Relaxed structures: P63/mmc Cr2AlC(10-10) on Pmn21 AgCd2GaS4(010)

3 cells of Cr2AlC(10-10) on 2 of AgCd2GaS4(010), with [1-210] along [100]; the film is strained by +4.9% and −4.0% in the plane and +0.7% along its normal. The learned potential PET-MAD placed the film on the substrate, for up to three pairs of terminations. DFT then relaxed up to 6 Å on each side of the interface, with the rest of the substrate held and the rest of the film rigid, and the same atoms of each slab alone.

The interface (16 Ag, 30 Al, 30 C, 32 Cd, 60 Cr, 16 Ga and 64 S atoms), relaxed in r2SCAN+rVV10:
248
Lattice="0 8.1352 0 -13.2182 0 0 0 0 53.76" pbc="T T F"
S -7.181 2.192 7.304
S -0.572 2.192 7.304
S -7.184 5.959 7.314
S -0.575 5.959 7.314
Cd -9.462 2.042 8.079
Cd -2.853 2.042 8.079
Cd -9.466 6.091 8.087
Cd -2.857 6.091 8.087
Ga -13.192 4.073 8.383
S -10.879 4.066 8.357
Ga -6.583 4.073 8.383
S -4.269 4.066 8.357
Ag -6.689 0.011 8.508
Ag -0.08 0.011 8.508
S -10.696 0.002 8.818
S -4.087 0.002 8.818
S -7.316 4.068 10.606
S -0.707 4.068 10.606
Ag -9.873 4.065 10.717
Ag -3.264 4.065 10.717
S -7.627 0 10.938
S -1.018 0 10.938
Ga -9.904 0 10.956
Ga -3.295 0 10.956
S -10.651 1.896 11.935
S -4.042 1.896 11.935
Cd -13.188 2.056 11.943
Cd -6.579 2.056 11.943
Cd -13.188 6.079 11.943
Cd -6.579 6.079 11.943
S -10.651 6.239 11.935
S -4.042 6.239 11.935
Cd -9.883 2.011 14.358
Cd -3.274 2.011 14.358
S -7.346 2.171 14.366
S -0.737 2.171 14.366
S -7.346 5.964 14.366
S -0.737 5.964 14.366
Cd -9.883 6.124 14.358
Cd -3.274 6.124 14.358
Ga -13.207 4.068 15.388
S -10.932 4.068 15.376
Ga -6.598 4.068 15.388
S -4.323 4.068 15.376
Ag -13.21 0 15.489
Ag -6.601 0 15.489
S -10.676 0 15.673
S -4.067 0 15.673
S -7.371 4.068 17.53
S -0.762 4.068 17.53
Ag -9.906 4.068 17.714
Ag -3.297 4.068 17.714
Ga -9.902 0 17.816
S -7.627 0 17.828
Ga -3.293 0 17.816
S -1.018 0 17.828
S -10.651 1.896 18.838
S -4.042 1.896 18.838
Cd -13.188 2.056 18.845
Cd -6.579 2.056 18.845
Cd -13.188 6.079 18.845
Cd -6.579 6.079 18.845
S -10.651 6.239 18.838
S -4.042 6.239 18.838
Cd -9.883 2.011 21.261
Cd -3.274 2.011 21.261
S -7.346 2.171 21.268
S -0.737 2.171 21.268
S -7.346 5.964 21.268
S -0.737 5.964 21.268
Cd -9.883 6.124 21.261
Cd -3.274 6.124 21.261
Ga -13.207 4.068 22.29
S -10.932 4.068 22.278
Ga -6.598 4.068 22.29
S -4.323 4.068 22.278
Ag -13.21 0 22.392
Ag -6.601 0 22.392
S -10.676 0 22.576
S -4.067 0 22.576
S -7.371 4.068 24.433
S -0.762 4.068 24.433
Ag -9.906 4.068 24.617
Ag -3.297 4.068 24.617
Ga -9.902 0 24.718
S -7.627 0 24.73
Ga -3.293 0 24.718
S -1.018 0 24.73
S -10.651 1.896 25.74
S -4.042 1.896 25.74
Cd -13.188 2.056 25.748
Cd -6.579 2.056 25.748
Cd -13.188 6.079 25.748
Cd -6.579 6.079 25.748
S -10.651 6.239 25.74
S -4.042 6.239 25.74
S -7.376 2.123 28.099
Cd -3.211 2.088 28.145
S -7.377 6.023 28.098
Cd -3.209 6.045 28.144
Cd -9.932 2.097 28.16
Cd -9.934 6.039 28.161
S -0.696 2.196 28.261
S -0.696 5.928 28.261
Ga -6.583 4.073 28.947
S -10.931 0.001 29.12
Ag -6.308 0.004 29.104
S -10.936 4.066 29.347
S -4.333 4.068 29.259
Ga -0.033 4.062 29.448
S -3.863 8.133 29.442
Ag -0.272 8.13 29.607
S -7.624 4.08 30.964
Ga -10.215 0.008 31.218
S -7.891 0.031 31.204
S -0.665 4.057 31.688
Ga -3.204 8.126 31.665
Cd -6.378 2.075 31.804
Ag -3.178 4.068 31.832
Cd -6.403 6.115 31.778
Ag -10.324 4.07 31.904
S -0.977 8.117 32.023
S -10.809 1.761 32.508
S -10.797 6.384 32.504
S -4.107 1.83 32.625
S -4.132 6.295 32.614
Cd -0.146 2.042 33.47
Cd -0.135 6.059 33.47
Al -7.811 0.009 33.645
Al -7.922 2.74 33.946
Al -7.92 5.405 33.941
Cr -5.711 1.415 34.617
Cr -5.713 6.729 34.614
Cr -9.974 1.352 34.688
Cr -9.945 4.073 34.738
Cr -9.974 6.794 34.688
Cr -5.839 4.071 34.854
C -11.243 0.005 35.174
C -4.59 0.004 35.242
C -11.178 2.718 35.229
C -11.177 5.428 35.228
C -4.548 2.73 35.294
C -4.551 5.415 35.295
Cr -12.237 1.369 36.072
Cr -12.233 4.073 36.062
Cr -12.237 6.776 36.072
Al -7.89 1.342 36.188
Cr -3.585 1.346 36.187
Cr -3.577 4.073 36.206
Al -7.89 6.803 36.185
Cr -3.585 6.798 36.186
Al -7.935 4.073 36.31
Al -1.296 0.004 36.592
Al -1.302 2.713 36.594
Al -1.302 5.432 36.593
Cr -5.763 0.005 36.942
Cr -10.118 0.005 36.954
Cr -10.101 2.711 36.967
Cr -5.756 2.719 36.98
Cr -10.101 5.434 36.967
Cr -5.756 5.426 36.98
C -11.26 1.36 37.724
C -11.265 4.073 37.716
C -11.261 6.785 37.724
C -4.614 1.356 37.757
C -4.611 4.072 37.773
C -4.614 6.789 37.757
Cr -12.35 0.004 38.554
Al -7.94 0.005 38.589
Cr -3.5 0.005 38.587
Cr -12.357 2.719 38.556
Al -7.941 2.705 38.613
Cr -3.495 2.712 38.595
Cr -12.357 5.426 38.557
Al -7.941 5.442 38.612
Cr -3.495 5.434 38.595
Al -1.317 1.36 39.255
Al -1.319 4.073 39.255
Al -1.317 6.786 39.255
Cr -10.123 1.36 39.354
Cr -5.754 1.359 39.353
Cr -10.129 4.073 39.351
Cr -5.759 4.072 39.359
Cr -10.123 6.785 39.354
Cr -5.754 6.785 39.353
C -11.242 0.004 40.17
C -4.633 0.004 40.169
C -11.242 2.716 40.17
C -4.633 2.716 40.169
C -11.242 5.428 40.17
C -4.633 5.428 40.169
Cr -12.361 1.356 40.972
Al -7.936 1.366 41.009
Cr -3.514 1.365 40.967
Cr -12.361 4.068 40.972
Al -7.936 4.078 41.009
Cr -3.514 4.077 40.967
Cr -12.361 6.78 40.972
Al -7.936 6.79 41.009
Cr -3.514 6.789 40.967
Cr -10.104 0.008 41.758
Cr -5.771 0.001 41.757
Al -1.321 0.008 41.753
Cr -10.104 2.72 41.758
Cr -5.771 2.713 41.757
Al -1.321 2.72 41.753
Cr -10.104 5.431 41.758
Cr -5.771 5.425 41.757
Al -1.321 5.431 41.753
C -11.218 1.364 42.598
C -4.654 1.359 42.597
C -11.218 4.076 42.598
C -4.654 4.07 42.597
C -11.218 6.787 42.598
C -4.654 6.782 42.597
Cr -12.361 0.009 43.406
Cr -3.508 0.004 43.4
Cr -12.361 2.72 43.406
Cr -3.508 2.715 43.4
Cr -12.361 5.432 43.406
Cr -3.508 5.427 43.4
Al -7.933 0.01 43.649
Al -7.933 2.721 43.649
Al -7.933 5.433 43.649
Al -1.315 1.364 44.14
Al -1.315 4.076 44.14
Al -1.315 6.788 44.14
Cr -10.216 1.365 44.185
Cr -5.652 1.36 44.184
Cr -10.216 4.076 44.185
Cr -5.652 4.072 44.184
Cr -10.216 6.788 44.185
Cr -5.652 6.783 44.184
C -11.198 0.008 45.139
C -4.665 0.006 45.133
C -11.198 2.72 45.139
C -4.665 2.717 45.133
C -11.198 5.432 45.139
C -4.665 5.429 45.133
Cr -12.448 1.364 45.578
Cr -3.417 1.361 45.573
Cr -12.448 4.076 45.578
Cr -3.417 4.073 45.573
Cr -12.448 6.787 45.578
Cr -3.417 6.785 45.573
Al -1.324 0.008 46.479
Al -1.324 2.72 46.479
Al -1.324 5.432 46.479

The strained slab of P63/mmc Cr2AlC(10-10) alone (30 Al, 30 C and 60 Cr atoms), relaxed in r2SCAN+rVV10:
120
Lattice="0 8.1352 0 -13.2182 0 0 0 0 25.92" pbc="T T F"
Al -7.934 -0.001 6.586
Al -7.934 2.711 6.586
Al -7.934 5.423 6.586
Cr -9.987 1.355 7.566
Cr -5.881 1.355 7.566
Cr -9.987 4.067 7.566
Cr -5.881 4.067 7.566
Cr -9.987 6.779 7.566
Cr -5.881 6.779 7.566
C -11.24 -0.001 7.985
C -4.627 -0.001 7.984
C -11.24 2.711 7.985
C -4.627 2.711 7.984
C -11.24 5.423 7.985
C -4.627 5.423 7.984
Cr -12.232 1.355 8.914
Cr -3.635 1.355 8.913
Cr -12.232 4.067 8.914
Cr -3.635 4.067 8.913
Cr -12.232 6.778 8.914
Cr -3.635 6.779 8.913
Al -7.934 1.355 9.04
Al -7.934 4.067 9.04
Al -7.934 6.779 9.04
Al -1.324 -0.001 9.446
Al -1.324 2.711 9.446
Al -1.324 5.423 9.446
Cr -10.104 2.711 9.778
Cr -5.764 2.711 9.777
Cr -10.104 5.422 9.778
Cr -5.764 5.422 9.777
Cr -10.104 8.134 9.778
Cr -5.764 8.134 9.777
C -11.266 1.355 10.542
C -4.601 1.355 10.54
C -11.266 4.066 10.542
C -4.601 4.067 10.54
C -11.266 6.778 10.542
C -4.601 6.778 10.54
Al -7.934 0 11.408
Cr -3.498 -0.001 11.367
Cr -12.37 2.71 11.369
Al -7.934 2.712 11.408
Cr -3.498 2.711 11.367
Cr -12.37 5.422 11.369
Al -7.934 5.424 11.408
Cr -3.498 5.423 11.367
Cr -12.37 8.134 11.369
Cr -5.753 1.354 12.149
Al -1.325 1.355 12.07
Cr -5.753 4.066 12.149
Al -1.325 4.067 12.07
Cr -5.753 6.778 12.149
Al -1.325 6.779 12.07
Cr -10.116 1.355 12.151
Cr -10.116 4.067 12.151
Cr -10.116 6.779 12.151
C -11.239 2.71 12.967
C -4.63 2.71 12.965
C -11.239 5.422 12.967
C -4.63 5.422 12.965
C -11.239 8.134 12.967
C -4.63 8.134 12.965
Cr -12.358 1.35 13.769
Al -7.932 1.361 13.805
Cr -3.511 1.359 13.764
Cr -12.358 4.062 13.769
Al -7.932 4.072 13.805
Cr -3.511 4.071 13.764
Cr -12.358 6.774 13.769
Al -7.932 6.784 13.805
Cr -3.511 6.783 13.764
Cr -10.101 0.002 14.555
Al -1.318 0.002 14.55
Cr -10.101 2.714 14.555
Cr -5.768 2.707 14.554
Al -1.318 2.714 14.55
Cr -10.101 5.426 14.555
Cr -5.768 5.419 14.554
Al -1.318 5.425 14.55
Cr -5.768 8.13 14.554
C -11.215 1.358 15.395
C -4.651 1.353 15.394
C -11.215 4.07 15.395
C -4.651 4.064 15.394
C -11.215 6.781 15.395
C -4.651 6.776 15.394
Cr -12.358 0.003 16.203
Cr -12.358 2.714 16.203
Cr -3.505 2.709 16.197
Cr -12.358 5.426 16.203
Cr -3.505 5.421 16.197
Cr -3.505 8.133 16.197
Al -7.93 0.004 16.446
Al -7.93 2.716 16.446
Al -7.93 5.427 16.446
Al -1.312 1.359 16.937
Al -1.312 4.07 16.937
Al -1.312 6.782 16.937
Cr -10.213 1.359 16.982
Cr -5.649 1.354 16.98
Cr -10.213 4.07 16.982
Cr -5.649 4.066 16.98
Cr -10.213 6.782 16.982
Cr -5.649 6.777 16.98
C -11.195 0.002 17.935
C -4.662 0 17.93
C -11.195 2.714 17.935
C -4.662 2.711 17.93
C -11.195 5.426 17.935
C -4.662 5.423 17.93
Cr -12.445 1.358 18.374
Cr -3.414 1.355 18.37
Cr -12.445 4.07 18.374
Cr -3.414 4.067 18.37
Cr -12.445 6.782 18.374
Cr -3.414 6.779 18.37
Al -1.321 0.002 19.276
Al -1.321 2.714 19.276
Al -1.321 5.426 19.276
